Relaxed structures from a DFT study of the etch step CCl4(g) → CCl3 (on 2 Co) + Cl (on 3 Co), where the CCl3 is held only through its Cl, with no bond from its C to the surface (CCl4 breaking its C-Cl bond) on bare Co(0001)

They can include metastable forms and reference structures, such as a clean host or a free molecule. Learned potentials proposed many of the starting structures, and made any amorphous part.

A slab (CCl4Co64, net moment 114.5 μB), relaxed in r2SCAN+rVV10 with the first 32 atoms held:
69
Lattice="9.8533 0 0 -4.9267 8.5332 0 0 0 25" pbc="T T F"
Co 0 1.422 6
Co 2.463 1.422 6
Co 4.927 1.422 6
Co 7.39 1.422 6
Co -1.232 3.555 6
Co 1.232 3.555 6
Co 3.695 3.555 6
Co 6.158 3.555 6
Co -2.463 5.689 6
Co 0 5.689 6
Co 2.463 5.689 6
Co 4.927 5.689 6
Co -3.695 7.822 6
Co -1.232 7.822 6
Co 1.232 7.822 6
Co 3.695 7.822 6
Co 1.232 0.711 8.001
Co 3.695 0.711 8.001
Co 6.158 0.711 8.001
Co 8.622 0.711 8.001
Co 0 2.844 8.001
Co 2.463 2.844 8.001
Co 4.927 2.844 8.001
Co 7.39 2.844 8.001
Co -1.232 4.978 8.001
Co 1.232 4.978 8.001
Co 3.695 4.978 8.001
Co 6.158 4.978 8.001
Co -2.463 7.111 8.001
Co 0 7.111 8.001
Co 2.463 7.111 8.001
Co 4.927 7.111 8.001
Co 4.921 1.426 10.048
Co 7.386 1.425 10.05
Co -0.005 5.69 10.049
Co 2.459 5.69 10.049
Co -1.237 7.825 10.048
Co 0.008 1.432 10.108
Co 2.445 1.432 10.107
Co 1.227 3.543 10.107
Co -1.225 3.552 10.069
Co 3.679 3.552 10.068
Co 6.153 3.562 10.051
Co -2.472 5.689 10.052
Co 4.925 5.69 10.052
Co -3.7 7.837 10.069
Co 1.227 7.825 10.054
Co 3.691 7.825 10.05
Co 3.72 0.696 11.964
Co 6.154 0.711 11.972
Co 8.588 0.697 11.967
Co 4.944 2.848 11.97
Co 7.364 2.848 11.969
Co -1.247 4.997 11.969
Co 1.228 5.013 11.966
Co 3.703 4.998 11.971
Co 6.153 4.98 11.99
Co -2.458 7.094 11.97
Co -0.003 7.114 11.972
Co 2.458 7.114 11.973
Co 4.913 7.095 11.972
Co 1.228 0.674 12.072
Co -0.038 2.866 12.073
Co 2.493 2.866 12.07
Cl 1.232 0.426 14.409
Cl -0.24 2.987 14.426
Cl 2.714 2.988 14.407
C 1.236 2.134 15.11
Cl 1.244 2.131 16.843

A slab (CCl4Co64, net moment 114.6 μB), relaxed in r2SCAN+rVV10 with the first 32 atoms held:
69
Lattice="9.8533 0 0 -4.9267 8.5332 0 0 0 25" pbc="T T F"
Co 0 1.422 6
Co 2.463 1.422 6
Co 4.927 1.422 6
Co 7.39 1.422 6
Co -1.232 3.555 6
Co 1.232 3.555 6
Co 3.695 3.555 6
Co 6.158 3.555 6
Co -2.463 5.689 6
Co 0 5.689 6
Co 2.463 5.689 6
Co 4.927 5.689 6
Co -3.695 7.822 6
Co -1.232 7.822 6
Co 1.232 7.822 6
Co 3.695 7.822 6
Co 1.232 0.711 8.001
Co 3.695 0.711 8.001
Co 6.158 0.711 8.001
Co 8.622 0.711 8.001
Co 0 2.844 8.001
Co 2.463 2.844 8.001
Co 4.927 2.844 8.001
Co 7.39 2.844 8.001
Co -1.232 4.978 8.001
Co 1.232 4.978 8.001
Co 3.695 4.978 8.001
Co 6.158 4.978 8.001
Co -2.463 7.111 8.001
Co 0 7.111 8.001
Co 2.463 7.111 8.001
Co 4.927 7.111 8.001
Co 4.922 1.429 10.046
Co 3.689 3.558 10.049
Co 6.155 3.558 10.048
Co -2.472 5.689 10.046
Co 2.463 5.689 10.047
Co 4.922 5.693 10.049
Co 2.446 1.418 10.072
Co 7.398 1.417 10.072
Co -1.223 3.551 10.072
Co 1.214 3.552 10.073
Co -0.004 5.695 10.055
Co -3.699 7.839 10.072
Co -1.233 7.823 10.053
Co 1.224 7.823 10.054
Co 3.69 7.839 10.073
Co -0.005 1.425 10.152
Co 3.713 0.709 11.965
Co 6.132 0.709 11.967
Co 4.923 2.846 11.976
Co 2.481 2.859 11.956
Co 7.365 2.859 11.955
Co -1.243 5.001 11.967
Co 1.235 5.002 11.969
Co 3.691 4.98 11.978
Co 6.154 4.98 11.976
Co -2.452 7.096 11.965
Co -0.004 7.113 11.99
Co 2.445 7.096 11.969
Co 4.922 7.088 11.957
Co 1.268 0.689 12.084
Co 8.577 0.69 12.086
Co -0.003 2.893 12.087
Cl 8.379 0.571 14.449
Cl -0.001 3.127 14.444
Cl 1.472 0.574 14.451
C -0.001 1.424 15.135
Cl -0.001 1.427 16.871
